Computed properties of Y4AgAu3Te2 (Imm2)

Y4AgAu3Te2 was derived from Y2Cu2Te (P-6m2; itself a constructed crystal) by replacing Cu by Ag, then replacing 75% of the Ag by Au in an ordered pattern.

Method
The geometry is from PBEsol (420 eV cutoff) under symmetry constraints. Values from the hybrid HSE06 and the machine-learned potential MACE-MPA-0 follow a separate relaxation.

Computing times, on virtual CPUs of a shared AMD EPYC server
Method | k-points | One run
PBEsol | 9×9×9 | 1.9 min on 2 CPUs
r2SCAN | 9×9×9 | 1.9 min on 2 CPUs
HSE06 | 9×9×9 | 2.9 min on 16 CPUs
MACE-MPA-0 | n/a | under 1 s on 1 CPU
One run is the wall time to compute the 10-atom cell from scratch, at fixed geometry with those k-points, plus any analysis of its bands, orbitals and charges, which differs between methods.

HSE06 tends to make a metal's bands too wide and its moments too large, so a GGA is often nearer to measurement. The density of states is a broadened average over interpolated bands, and can be 20% or more from the value at the Fermi level itself.

Properties
Formation energy (eV/atom): PBEsol gives −0.869, HSE06 gives −0.952, MACE-MPA-0 gives −0.910
Volume per atom (Å³): PBEsol gives 25.68, HSE06 gives 26.75, MACE-MPA-0 gives 26.98
Bulk modulus (GPa): MACE-MPA-0 gives 67
Density of states within 0.4 eV of E_F (states/eV per atom): PBEsol gives 0.83, HSE06 gives 0.61
Shear modulus (GPa): MACE-MPA-0 gives 21
Debye temperature from elasticity (K): MACE-MPA-0 gives 179

It has no band gap in PBEsol. It has none in HSE06 either.

Stability
At 0 K, PBEsol finds no imaginary vibration at the zone centre. Its PBEsol energy of mixing from Y2Ag2Te and Y2Au2Te in the P-6m2 structure is −6 meV/atom.

Structure
The crystal is orthorhombic (Imm2). Its primitive cell in extended XYZ format, in Å:
10
Lattice="-4.5547 0 0 0 7.8653 0 2.2773 -3.9327 -7.1681" pbc="T T T"
Au 0 2.658 0
Au -2.277 6.512 0
Au -2.277 1.294 0
Ag 0 5.264 0
Y -2.277 4.007 -5.499
Y 0 -0.074 -5.496
Y -2.277 3.859 -1.673
Y 0 0.074 -1.669
Te -2.277 -1.31 -3.534
Te 0 2.623 -3.634